Relaxed structures from a DFT study of these cases:
- an O vacancy with added N near the interface of amorphous HfO2 on amorphous InGa3Zn2O8
- an O vacancy near the interface of amorphous HfO2 on amorphous InGa3Zn2O8

They can include metastable forms and reference structures, such as a clean host or a free molecule. Learned potentials proposed many of the starting structures, and made any amorphous part.

A periodic cell (Ga30Hf40In10NO159Zn20, charge +2, net moment 1 μB), relaxed in r2SCAN:
260
Lattice="11 0 0 0 11 0 0 0 25.96" pbc="T T T"
Ga 0.89 4.805 0.243
O 0.655 1.305 0.366
Ga 1.85 9.318 0.561
O 4.563 5.697 0.732
O 4.31 10.976 0.66
O 0.608 7.986 0.803
O 3.504 8.436 0.911
Zn 4.799 1.871 1.009
O 10.295 5.791 0.975
In 9.745 2.433 1.087
O 7.701 9.958 1.323
Zn 7.297 0.85 1.71
O 1.87 5.497 1.706
O 7.213 5.854 1.71
Zn 7.119 7.958 1.792
In 9.802 9.828 1.822
O 1.056 10.345 1.922
Ga 1.425 1.291 2.113
O 6.253 2.613 2.146
Zn 5.756 4.565 2.123
Ga 4.529 9.768 2.099
O 3.181 2.02 2.178
O 0.617 3.046 2.349
Ga 0.539 6.766 2.29
O 9.087 7.789 2.3
O 9.351 0.862 2.458
Ga 8.924 5.592 2.533
In 3.492 6.771 2.47
O 8.916 3.709 2.561
Zn 2.68 3.83 2.72
O 5.264 8.077 2.853
O 5.781 0.06 2.98
O 1.729 7.863 3.168
O 4.271 4.922 3.391
O 3.361 10.158 3.477
Zn 7.585 2.841 3.644
O 10.608 5.799 3.576
Zn 4.067 0.999 3.71
Ga 1.514 9.673 3.721
Ga 0.197 4.069 3.865
O 1.181 0.77 4.034
O 10.319 9.661 3.978
O 8.179 6.085 4.265
In 10.093 0.814 4.487
In 9.087 7.968 4.468
Ga 6.769 10.673 4.461
O 1.923 4.272 4.567
Ga 5.474 7.918 4.705
O 7.13 8.911 4.686
O 8.022 1.028 4.903
O 3.475 6.933 4.883
O 10.268 2.975 5.013
O 6.61 3.587 5.085
Ga 3.472 5.089 5.165
O 3.685 1.983 5.256
Ga 7.209 5.226 5.518
O 1.63 9.38 5.59
O 5.888 6.466 5.71
O 5.882 0.285 5.956
In 1.895 1.269 5.986
Zn 5.057 2.935 6.135
Ga 2.779 8.091 6.105
O 4.593 8.748 6.331
O 9.737 7.948 6.444
O 10.811 0.358 6.536
Ga 7.441 1.187 6.736
Zn 0.02 9.358 6.675
Ga 10.448 3.447 6.775
O 4.074 4.558 6.842
Ga 4.752 10.443 7.099
O 7.914 5.261 7.248
O 1.046 2.673 7.295
O 10.523 5.197 7.259
O 3.04 0.068 7.39
Zn 5.66 7.282 7.397
O 9.063 2.378 7.516
O 6.279 2.376 7.561
Ga 9.095 6.672 7.592
O 2.046 7.529 7.705
O 8.292 10.824 7.746
Ga 9.904 0.708 8.154
Zn 0.941 5.97 8.156
O 7.379 7.713 8.245
In 7.656 3.67 8.619
O 5.748 10.487 8.632
Ga 4.226 4.727 8.749
O 0.411 9.858 8.661
Ga 7.417 9.507 8.825
O 4.54 6.724 8.875
Ga 2.212 10.381 8.883
Zn 1.86 2.652 8.951
Zn 5.425 1.613 9.198
O 3.793 2.951 9.206
O 10.187 6.968 9.174
Ga 2.847 7.468 9.446
O 2.368 5.542 9.519
O 6.004 4.697 9.612
O 3.448 9.245 9.657
O 1.975 0.82 9.967
O 9.941 1.096 9.979
Ga 10.697 8.712 9.968
O 7.155 2.116 10.053
O 8.913 9.386 10.076
In 6.29 6.726 10.185
O 8.861 4.261 10.308
O 6.381 8.915 10.503
Ga 9.521 5.946 10.616
O 1.324 7.857 10.621
O 1.174 3.227 10.667
Ga 4.844 10.001 10.722
O 4.816 0.823 10.842
Ga 8.347 1.098 10.985
Zn 0.509 0.356 11.058
Ga 1.817 4.937 11.238
O 8.124 6.917 11.208
In 3.249 2.063 11.301
Zn 7.203 3.595 11.492
O 10.945 5.361 11.626
Ga 7.926 8.851 11.621
In 10.353 3.121 11.739
O 3.4 4.101 11.792
O 10.959 9.567 11.815
O 5.008 6.768 11.873
O 7.844 10.794 12.196
O 8.491 2.373 12.371
Ga 4.662 5.14 12.529
Ga 1.046 8.112 12.517
O 4.621 9.63 12.514
O 10.836 1.164 12.657
O 2.039 6.354 12.818
O 6.123 4.112 12.931
O 2.587 1.002 12.968
Zn 5.601 8.125 13.204
Zn 9.921 10.505 13.177
O 7.497 8.405 13.345
O 0.851 3.614 13.358
O 10.515 7.431 13.474
Zn 3.34 10.328 13.671
Hf 0.282 5.533 13.767
Hf 7.084 0.576 14.102
N 9.284 4.639 14.06
O 2.061 8.673 14.055
Hf 1.17 1.782 14.172
O 4.21 5.253 14.393
O 5.408 1.843 14.462
Zn 8.848 7.682 14.481
Hf 3.13 6.979 14.72
O 8.75 10.46 14.705
Hf 5.55 3.842 14.951
O 4.886 7.936 15
O 9.652 5.476 15.144
O 0.453 10.939 15.141
O 10.515 2.302 15.33
O 7.972 1.855 15.379
O 1.526 5.789 15.355
O 5.971 10.529 15.353
O 2.515 2.293 15.607
O 3.185 10.576 15.617
O 7.078 4.682 15.824
Hf 9.68 0.646 16.048
Hf 8.997 3.593 15.954
Hf 4.481 1.056 16.169
O 7.924 7.656 16.218
Hf 1.484 9.534 16.234
Hf 6.149 8.787 16.501
O 4.79 3.233 16.701
O 2.662 7.668 16.65
O 10.904 7.9 16.659
O 0.169 4.105 17.024
Hf 0.949 6.239 17.261
Hf 1.954 3.052 17.357
O 5.457 7.108 17.54
O 10.273 10.305 17.487
O 5.888 1.056 17.621
O 8.671 4.411 17.714
Hf 7.037 5.723 17.679
O 9.383 1.843 17.756
Hf 9.196 8.437 17.784
O 7.58 9.714 17.789
O 3.39 1.681 18.028
O 2.107 10.034 17.985
O 2.385 4.896 18.12
O 5.009 9.572 18.06
Hf 3.727 7.996 18.502
O 0.842 1.861 18.55
Hf 5.274 2.729 18.76
O 8.289 6.87 18.759
Hf 10.197 3.633 18.892
O 6.095 4.582 18.918
O 10.844 5.717 18.943
O 1.703 7.451 19.021
Hf 10.131 0.474 19.179
Hf 6.474 10.882 19.249
Hf 2.737 0.364 19.459
O 10.212 8.377 19.549
O 6.963 2.01 19.754
O 3.896 6.443 19.815
O 4.689 0.872 20.05
Hf 1.83 5.601 20.071
O 3.28 9.383 20.141
O 8.461 10.733 20.076
O 8.919 4.474 20.235
O 0.766 10.805 20.216
O 0.818 3.858 20.34
O 9.854 2.08 20.453
O 4.324 3.433 20.453
Hf 9.514 6.435 20.486
Hf 0.964 8.766 20.586
O 6.21 9.711 20.966
O 2.405 1.615 21.126
Hf 7.702 3.163 21.247
Hf 4.734 5.283 21.331
O 0.462 6.756 21.317
O 8.128 7.655 21.327
Hf 0.568 2.224 21.557
O 6.699 4.872 21.815
Hf 8.182 9.594 21.819
O 2.68 5.528 21.874
Hf 4.422 9.004 21.918
Hf 4.271 1.978 22.027
O 10.358 9.417 21.959
O 5.35 7.147 22.082
O 2.321 8.405 22.187
O 6.283 2.105 22.48
O 9.177 5.662 22.455
O 4.247 10.929 22.527
O 8.739 2.783 22.945
Hf 7.295 6.638 22.947
O 4.308 3.94 22.952
O 0.497 3.439 23.122
O 0.486 0.894 23.228
Hf 1.659 6.75 23.175
O 7.291 8.657 23.497
O 8.74 10.724 23.491
Hf 10.725 10.117 23.788
Hf 9.678 4.358 23.899
O 3.203 1.689 24.021
O 0.34 8.164 24.004
O 4.331 8.897 24.036
Hf 7.138 2.161 24.403
O 5.849 5.909 24.455
O 3.15 6.341 24.45
O 0.34 5.755 24.551
Hf 3.947 10.837 24.574
O 6.101 0.27 24.665
Hf 1.302 2.168 24.67
O 8.534 6.477 24.717
Hf 4.181 4.447 24.86
O 1.942 10.245 24.948
O 8.059 3.876 25.08
Hf 7.538 9.94 25.157
O 5.457 2.954 25.408
Hf 10.204 7.319 25.444
Hf 4.702 7.422 25.374
O 10.704 3.467 25.527
O 2.359 3.794 25.503
O 9.642 9.388 25.54
Zn 7.234 5.437 25.824
O 8.238 1.231 25.868
O 6.365 8.342 25.95

A periodic cell (Ga30Hf40In10NO159Zn20, charge +3, net moment 2 μB), relaxed in r2SCAN:
260
Lattice="11 0 0 0 11 0 0 0 25.96" pbc="T T T"
Ga 0.891 4.838 0.222
O 0.642 1.326 0.373
Ga 1.84 9.355 0.562
O 4.548 5.736 0.729
O 4.316 10.985 0.659
O 0.589 8.028 0.814
O 3.483 8.461 0.915
Zn 4.789 1.888 0.997
O 10.299 5.828 0.958
In 9.749 2.439 1.095
O 7.717 9.962 1.325
Zn 7.299 0.85 1.734
O 1.861 5.509 1.7
O 7.211 5.873 1.714
Zn 7.112 7.975 1.79
In 9.803 9.827 1.846
O 1.043 10.364 1.938
Ga 1.417 1.3 2.123
O 6.246 2.62 2.142
Zn 5.743 4.577 2.084
Ga 4.528 9.775 2.099
O 3.172 2.025 2.168
Ga 0.536 6.782 2.288
O 9.075 7.793 2.335
O 0.608 3.044 2.374
O 9.342 0.871 2.482
Ga 8.923 5.611 2.537
In 3.49 6.769 2.467
O 8.923 3.727 2.559
Zn 2.657 3.835 2.705
O 5.26 8.079 2.853
O 5.795 0.056 3
O 1.729 7.869 3.179
O 4.269 4.891 3.373
O 3.362 10.172 3.475
Zn 7.573 2.88 3.622
O 10.613 5.804 3.573
Zn 4.077 1.013 3.688
Ga 1.522 9.684 3.731
Ga 0.185 4.073 3.884
O 10.321 9.656 4.018
O 1.185 0.778 4.056
O 8.195 6.059 4.296
In 10.096 0.815 4.509
In 9.079 7.955 4.494
Ga 6.759 10.651 4.494
O 1.919 4.25 4.584
Ga 5.477 7.878 4.701
O 7.12 8.886 4.711
O 3.502 6.889 4.855
O 8.041 0.961 4.975
O 10.256 2.978 5.043
O 6.662 3.55 5.126
O 3.723 2 5.237
Ga 3.498 5.036 5.151
Ga 7.235 5.199 5.558
O 1.643 9.369 5.6
O 5.905 6.437 5.724
O 5.891 0.234 6.017
In 1.922 1.332 5.979
Zn 5.116 2.882 6.144
Ga 2.765 8.04 6.057
O 4.572 8.706 6.334
O 9.743 7.92 6.476
O 10.832 0.373 6.568
Zn 10.998 9.371 6.621
Ga 7.478 1.096 6.792
Ga 10.445 3.401 6.811
O 4.103 4.503 6.835
Ga 4.715 10.389 7.119
O 1.084 2.711 7.32
O 10.49 5.149 7.336
O 7.914 5.214 7.306
O 3.038 0.126 7.399
Zn 5.679 7.279 7.395
O 6.323 2.314 7.598
O 9.118 2.318 7.62
Ga 9.113 6.633 7.625
O 2.03 7.428 7.633
O 8.332 10.781 7.866
Zn 0.972 5.881 8.131
Ga 9.973 0.632 8.251
O 7.408 7.654 8.278
O 5.761 10.371 8.64
In 7.694 3.597 8.67
Ga 4.259 4.682 8.723
O 0.325 9.914 8.683
O 4.562 6.664 8.856
Ga 7.436 9.428 8.879
Ga 2.149 10.434 8.858
Zn 1.831 2.693 9.009
Zn 5.463 1.548 9.185
O 3.792 2.926 9.232
O 10.161 6.949 9.251
Ga 2.86 7.438 9.34
O 3.423 9.229 9.429
O 2.369 5.519 9.529
O 6.022 4.604 9.615
O 1.938 0.841 10.007
Ga 10.679 8.727 10.015
O 9.937 1.085 10.139
O 7.186 2.019 10.116
In 6.319 6.624 10.172
O 8.882 9.39 10.215
O 8.85 4.155 10.452
O 1.37 7.87 10.525
O 6.366 8.794 10.519
Ga 9.51 5.875 10.648
Ga 4.817 9.897 10.557
O 1.089 3.311 10.697
O 4.838 0.707 10.774
Ga 8.277 0.843 11.018
Zn 0.545 0.376 11.229
In 3.33 2.021 11.248
Ga 1.813 4.98 11.261
O 8.122 6.839 11.276
Zn 7.154 3.405 11.568
In 10.289 2.922 11.685
Ga 7.853 8.76 11.728
O 10.881 5.336 11.778
O 5.045 6.575 11.836
O 0.076 9.619 11.793
O 3.314 4.019 11.861
O 4.239 9.243 12.196
O 7.582 10.664 12.253
Ga 1.328 8.221 12.368
O 8.428 2.087 12.499
Ga 4.66 4.989 12.541
O 2.049 6.375 12.749
O 0.272 1.364 12.836
O 3.067 0.97 12.988
O 6.101 3.968 13.014
Zn 5.47 8.046 13.061
O 10.62 7.804 13.397
O 7.363 8.217 13.425
Zn 10.134 9.701 13.629
Hf 0.077 5.967 13.739
Zn 3.607 10.176 13.653
O 1.168 3.526 13.939
N 10.926 3.642 13.946
O 2.142 8.653 14.028
Hf 7.357 0.783 14.063
Hf 1.674 1.266 14.355
O 4.136 5.222 14.373
Zn 7.862 6.792 14.555
O 9.379 5.619 14.688
Hf 3.091 6.938 14.688
O 8.789 10.609 14.76
O 5.753 1.946 14.855
O 4.838 7.926 14.927
O 0.361 10.615 14.945
Hf 5.465 3.904 15.127
O 5.955 10.532 15.136
O 8.517 2.151 15.251
O 1.359 5.911 15.275
O 2.924 10.766 15.427
O 3.128 2.422 15.549
O 7.081 5.025 15.562
Hf 9.028 4.016 15.866
O 0.541 1.906 15.967
Hf 9.885 0.785 16.082
Hf 4.59 0.831 16.229
O 7.762 7.657 16.301
Hf 1.369 9.39 16.253
Hf 6.07 8.861 16.396
O 2.592 7.668 16.602
O 10.82 7.923 16.677
O 10.881 4.233 16.869
O 5.282 3.979 17.106
Hf 1.877 2.926 17.174
Hf 0.841 6.226 17.241
O 4.695 9.844 17.546
O 10.152 10.322 17.459
O 5.97 1.22 17.641
O 5.362 7.264 17.608
O 8.381 4.324 17.665
O 9.5 1.846 17.818
Hf 6.751 5.697 17.798
Hf 9.027 8.433 17.779
O 3.469 1.809 17.947
O 7.395 9.701 17.875
O 2.032 10.062 17.921
O 2.19 4.8 18.008
Hf 3.616 8.125 18.452
O 1.001 1.821 18.634
O 8.168 6.826 18.756
Hf 5.271 2.858 18.853
Hf 10.091 3.656 18.89
O 10.736 5.726 18.898
O 1.622 7.471 18.962
Hf 10.149 0.459 19.21
Hf 6.519 0.05 19.302
Hf 2.704 0.477 19.395
O 6.041 4.811 19.421
O 10.107 8.39 19.526
O 3.794 6.486 19.713
O 6.961 2.119 19.805
O 4.682 0.944 20.006
Hf 1.798 5.609 20.023
O 3.36 9.46 20.042
O 8.45 10.811 20.099
O 8.85 4.486 20.198
O 0.786 10.773 20.197
O 0.73 3.902 20.32
O 9.874 2.09 20.438
O 4.173 3.452 20.453
Hf 9.445 6.452 20.469
Hf 0.877 8.759 20.568
O 6.2 9.78 20.927
O 2.385 1.599 21.135
Hf 4.766 5.335 21.203
Hf 7.66 3.253 21.34
O 0.418 6.754 21.274
O 8.097 7.682 21.341
Hf 0.564 2.277 21.55
O 2.674 5.565 21.804
Hf 8.149 9.621 21.828
Hf 4.407 9.047 21.878
O 10.327 9.432 21.939
O 6.666 4.899 21.972
O 5.33 7.188 22.013
Hf 4.23 2.026 22.051
O 2.311 8.422 22.085
O 9.141 5.651 22.429
O 6.253 2.137 22.499
O 4.247 10.963 22.517
O 4.291 3.986 22.92
O 8.735 2.799 22.971
Hf 7.264 6.67 22.965
O 0.491 3.473 23.124
Hf 1.669 6.767 23.128
O 0.464 0.926 23.223
O 7.24 8.707 23.49
O 8.732 10.744 23.487
Hf 10.717 10.146 23.776
Hf 9.672 4.393 23.912
O 3.194 1.716 24.014
O 0.368 8.198 23.977
O 4.297 8.916 24.007
Hf 7.12 2.192 24.43
O 3.137 6.371 24.423
O 0.341 5.784 24.52
O 5.833 5.967 24.466
Hf 3.946 10.856 24.565
O 6.094 0.299 24.67
Hf 1.289 2.187 24.672
O 8.539 6.52 24.703
Hf 4.171 4.485 24.819
O 1.935 10.287 24.951
O 8.051 3.914 25.091
Hf 7.533 9.969 25.163
O 5.441 2.992 25.409
Hf 10.225 7.352 25.419
Hf 4.675 7.463 25.376
O 10.7 3.493 25.533
O 2.353 3.823 25.48
O 9.643 9.407 25.52
Zn 7.234 5.484 25.821
O 8.226 1.253 25.882
O 6.337 8.386 25.954

A periodic cell (Ga30Hf40In10NO159Zn20, charge +1), relaxed in r2SCAN:
260
Lattice="11 0 0 0 11 0 0 0 25.96" pbc="T T T"
O 6.29 8.373 0.004
Ga 0.87 4.836 0.196
O 0.629 1.325 0.385
Ga 1.813 9.356 0.553
O 4.52 5.728 0.728
O 4.285 10.977 0.663
O 0.518 8.066 0.827
O 3.449 8.446 0.908
Zn 4.771 1.878 0.985
O 10.275 5.83 0.951
In 9.74 2.427 1.095
O 7.696 9.95 1.32
Zn 7.283 0.84 1.714
O 1.833 5.505 1.68
O 7.184 5.855 1.71
Zn 7.083 7.961 1.785
In 9.789 9.803 1.825
O 1.045 10.363 1.945
Ga 1.407 1.289 2.132
O 6.223 2.612 2.137
Zn 5.711 4.565 2.07
Ga 4.503 9.763 2.093
O 3.162 2.018 2.18
Ga 0.509 6.774 2.269
O 9.035 7.777 2.34
O 0.599 3.031 2.385
O 9.339 0.849 2.474
Ga 8.9 5.603 2.527
In 3.469 6.759 2.454
O 8.908 3.716 2.558
Zn 2.633 3.833 2.7
O 5.235 8.067 2.855
O 5.775 0.048 2.988
O 1.712 7.85 3.162
O 4.244 4.892 3.373
O 3.351 10.15 3.485
Zn 7.555 2.859 3.613
O 10.594 5.795 3.564
Zn 4.053 0.997 3.701
Ga 1.508 9.659 3.734
Ga 0.168 4.067 3.886
O 10.311 9.635 3.993
O 1.178 0.754 4.073
O 8.179 6.044 4.291
In 10.089 0.789 4.503
In 9.068 7.942 4.494
Ga 6.751 10.638 4.472
O 1.902 4.259 4.577
Ga 5.455 7.866 4.705
O 7.104 8.872 4.7
O 8.025 0.96 4.944
O 3.476 6.892 4.872
O 10.254 2.953 5.035
O 6.625 3.539 5.104
Ga 3.474 5.042 5.156
O 3.688 1.965 5.262
Ga 7.218 5.179 5.546
O 1.625 9.33 5.6
O 5.886 6.415 5.713
O 5.876 0.229 5.985
In 1.904 1.263 6.021
Zn 5.078 2.883 6.145
Ga 2.763 8.03 6.106
O 4.578 8.685 6.344
O 9.74 7.901 6.467
O 10.819 0.337 6.572
Zn 0.01 9.331 6.675
Ga 7.454 1.103 6.766
Ga 10.449 3.391 6.8
O 4.084 4.506 6.836
Ga 4.741 10.373 7.116
O 1.061 2.664 7.344
O 10.52 5.145 7.27
O 7.924 5.185 7.28
O 3.043 0.04 7.402
Zn 5.661 7.231 7.402
O 6.301 2.315 7.576
O 9.092 2.312 7.575
Ga 9.11 6.61 7.618
O 2.049 7.437 7.698
O 8.312 10.762 7.799
Ga 9.928 0.634 8.225
Zn 0.935 5.902 8.193
O 7.401 7.633 8.228
O 5.768 10.382 8.633
In 7.696 3.591 8.661
Ga 4.225 4.662 8.742
O 0.399 9.818 8.668
Ga 7.45 9.407 8.847
O 4.551 6.64 8.876
Ga 2.198 10.356 8.893
Zn 1.756 2.656 9.059
Zn 5.436 1.548 9.174
O 3.754 2.902 9.213
O 10.211 6.872 9.213
Ga 2.862 7.404 9.43
O 2.36 5.467 9.55
O 6.016 4.596 9.608
O 3.455 9.188 9.575
O 1.941 0.792 9.976
Ga 10.722 8.662 9.996
O 9.92 1.025 10.073
O 7.18 2.011 10.061
O 8.945 9.301 10.098
In 6.323 6.629 10.185
O 8.878 4.117 10.443
O 6.439 8.815 10.486
O 1.355 7.807 10.602
Ga 4.888 9.906 10.639
Ga 9.569 5.829 10.668
O 4.831 0.732 10.785
O 1.123 3.167 10.827
Ga 8.289 0.901 11.011
Zn 0.52 0.368 11.156
O 8.156 6.812 11.181
In 3.296 2.02 11.254
Ga 1.812 4.905 11.296
Zn 7.129 3.436 11.492
O 10.97 5.311 11.738
Ga 7.976 8.753 11.668
O 5.036 6.686 11.838
O 0.03 9.558 11.814
In 10.244 3.007 11.929
O 3.38 4.026 11.856
O 7.806 10.628 12.233
O 4.583 9.402 12.371
O 8.26 2.094 12.513
Ga 4.663 5.083 12.53
Ga 1.117 8.063 12.487
O 10.992 1.179 12.824
O 2.091 6.297 12.822
O 2.802 0.913 12.907
O 6.159 4.104 12.925
Zn 5.694 8.044 13.166
O 10.567 7.454 13.412
O 7.59 8.202 13.366
Zn 10.147 10.342 13.387
Zn 3.495 10.191 13.614
O 0.92 3.504 13.88
Hf 0.286 5.591 13.887
N 10.411 3.675 13.976
O 2.117 8.639 14.014
Hf 7.35 0.812 14.093
Hf 1.514 1.472 14.311
O 4.308 5.309 14.388
Zn 8.876 7.435 14.559
O 5.679 2.029 14.7
Hf 3.182 6.986 14.712
O 8.794 10.628 14.781
O 4.906 8.009 14.948
Hf 5.713 4.02 15.019
O 0.38 10.686 14.958
O 5.989 10.62 15.245
O 8.394 2.111 15.353
O 1.654 5.772 15.38
O 3.022 10.798 15.418
O 3.011 2.475 15.488
O 7.362 5.006 15.472
O 9.984 5.923 15.497
Hf 9.14 4.042 15.807
Hf 4.544 1.014 16.108
O 0.49 1.876 16.052
Hf 9.832 0.787 16.156
O 7.909 7.842 16.193
Hf 1.463 9.46 16.2
Hf 6.142 8.877 16.426
O 2.705 7.786 16.583
O 10.932 8.067 16.707
O 5.428 3.962 17.009
O 10.961 4.1 16.99
Hf 0.652 6.18 17.104
Hf 1.835 2.985 17.165
O 5.458 7.188 17.535
O 10.134 10.354 17.532
O 5.914 1.218 17.596
O 8.467 4.279 17.679
Hf 6.842 5.636 17.783
Hf 9.093 8.482 17.772
O 9.469 1.81 17.915
O 3.474 1.883 17.9
O 4.89 9.729 17.869
O 7.473 9.732 17.88
O 2.08 10.18 17.875
O 2.154 4.863 18.006
Hf 3.672 8.085 18.439
O 1.025 1.889 18.701
O 8.211 6.84 18.701
Hf 5.277 2.857 18.794
Hf 10.078 3.626 18.904
O 10.72 5.743 18.891
O 1.634 7.516 18.959
Hf 6.392 10.965 19.222
Hf 10.058 0.42 19.294
Hf 2.647 0.532 19.348
O 6.061 4.794 19.386
O 10.12 8.42 19.551
O 3.825 6.467 19.679
O 6.907 2.095 19.785
Hf 1.776 5.636 19.936
O 4.617 0.934 19.987
O 3.236 9.426 20.071
O 8.343 10.804 20.124
O 8.838 4.503 20.229
O 0.766 10.788 20.199
O 4.189 3.443 20.424
O 0.694 3.948 20.366
O 9.83 2.087 20.492
Hf 9.451 6.475 20.456
Hf 0.951 8.768 20.519
O 6.124 9.735 20.909
O 2.365 1.612 21.166
Hf 4.744 5.321 21.178
Hf 7.639 3.226 21.295
O 0.408 6.787 21.26
O 8.051 7.672 21.318
Hf 0.556 2.305 21.538
O 2.662 5.586 21.75
Hf 8.086 9.614 21.812
Hf 4.358 9.038 21.861
O 10.255 9.466 21.925
Hf 4.218 2.01 22.009
O 6.648 4.884 21.957
O 5.293 7.172 22.014
O 2.279 8.429 22.138
O 6.238 2.123 22.498
O 9.139 5.687 22.453
O 4.227 10.955 22.516
O 4.253 3.969 22.898
Hf 7.235 6.657 22.943
O 8.707 2.801 22.96
O 0.478 3.473 23.141
Hf 1.632 6.753 23.085
O 0.42 0.93 23.229
O 7.191 8.691 23.488
O 8.657 10.751 23.486
Hf 10.651 10.148 23.737
Hf 9.652 4.378 23.89
O 3.176 1.71 24.021
O 0.324 8.198 23.959
O 4.274 8.912 24.008
Hf 7.109 2.188 24.412
O 3.103 6.35 24.405
O 0.316 5.784 24.517
O 5.797 5.951 24.459
Hf 3.926 10.854 24.556
O 6.069 0.299 24.688
Hf 1.271 2.165 24.669
O 8.488 6.552 24.718
Hf 4.143 4.467 24.789
O 1.923 10.293 24.953
O 8.025 3.921 25.07
Hf 7.491 9.944 25.151
O 5.423 2.99 25.402
Hf 4.635 7.447 25.353
Hf 10.192 7.351 25.395
O 10.674 3.488 25.532
O 2.331 3.811 25.478
O 9.595 9.405 25.501
Zn 7.202 5.483 25.811
O 8.21 1.269 25.888
